Relaxed crystal structures

Ba2Ge (Fm-3m), relaxed in r2SCAN+rVV10:
{"group": "Fm-3m", "cell": {"a": 7.959}, "sites": [["Ge", "4a", 0, 0, 0], ["Ba", "8c", 0.25, 0.25, 0.25]]}

Ba3GeSe (Cmcm), relaxed in r2SCAN+rVV10:
{"group": "Cmcm", "cell": {"a": 4.678, "b": 15.32, "c": 11.181}, "sites": [["Ge", "4c", 0, 0.2481, 0.25], ["Se", "4a", 0, 0, 0], ["Ba", "4c", 0, 0.8979, 0.25], ["Ba", "8f", 0, 0.6454, 0.4265]]}

Ba3GeSe (R3c), relaxed in r2SCAN+rVV10:
{"group": "R3c", "cell": {"a": 8.336, "c": 21.838}, "sites": [["Se", "6a", 0, 0, 0], ["Ge", "6a", 0, 0, 0.2916], ["Ba", "18b", 0.0448, 0.3617, 0.0692]]}

Ba5Se4 (I4/m), relaxed in r2SCAN+rVV10:
{"group": "I4/m", "cell": {"a": 10.413, "c": 6.591}, "sites": [["Ba", "2a", 0, 0, 0], ["Ba", "8h", 0.3992, 0.1986, 0], ["Se", "8h", 0.2998, 0.9004, 0]]}

BaSe2 (C2/c), relaxed in r2SCAN:
{"group": "C2/c", "cell": {"a": 9.832, "b": 4.97, "c": 9.41, "beta": 118.28}, "sites": [["Ba", "4e", 0, 0.1304, 0.25], ["Se", "8f", 0.1568, 0.3687, 0.0262]]}

Ba3Ge4Se (P-43m), relaxed in r2SCAN+rVV10:
{"group": "P-43m", "cell": {"a": 6.445}, "sites": [["Se", "1a", 0, 0, 0], ["Ba", "3d", 0.5, 0, 0], ["Ge", "4e", 0.3613, 0.3613, 0.3613]]}

BaSe (P63/mmc), relaxed in r2SCAN+rVV10:
{"group": "P6_3/mmc", "cell": {"a": 5.553, "c": 6.567}, "sites": [["Ba", "2c", "1/3", "2/3", 0.25], ["Se", "2d", "1/3", "2/3", 0.75]]}
